Relaxed surfaces of ReTi6N4 (I4/mmm)

Miller indices refer to the conventional cell with roughly a = 3.0 Å, c = 27.9 Å. A slab's termination, or an adsorbate's site, needn't be the most stable one. Unless it was free, the lattice is the bulk crystal's, which may come from another functional.

A (001) slab (4 N, 1 Re and 6 Ti atoms), relaxed in PBEsol:
11
Lattice="3.0096 0 0 0 3.0096 0 0 0 26.0045" pbc="T T F"
N 0 0 7.33
Ti 1.505 1.505 7.486
Ti 0 0 9.443
N 1.505 1.505 9.438
Ti 1.505 1.505 11.504
Re 0 0 13.002
Ti 1.505 1.505 14.501
Ti 0 0 16.562
N 1.505 1.505 16.566
Ti 1.505 1.505 18.518
N 0 0 18.675
